Relaxed crystal structures

PaTe2 (P-3m1), relaxed in r2SCAN+rVV10:
{"group": "P-3m1", "cell": {"a": 4.417, "c": 6.823}, "sites": [["Pa", "1a", 0, 0, 0], ["Te", "2d", "1/3", "2/3", 0.2568]]}

ThTe2 (P4/nmm), relaxed in r2SCAN+rVV10:
{"group": "P4/nmm", "origin": 2, "cell": {"a": 4.831, "c": 8.301}, "sites": [["Th", "2c", 0.25, 0.25, 0.2457], ["Te", "2a", 0.75, 0.25, 0], ["Te", "2c", 0.25, 0.25, 0.6317]]}

HfTe2 (Fd-3m), relaxed in r2SCAN+rVV10:
{"group": "Fd-3m", "origin": 2, "cell": {"a": 11.428}, "sites": [["Hf", "16d", 0.5, 0.5, 0.5], ["Te", "32e", 0.2475, 0.2475, 0.2475]]}
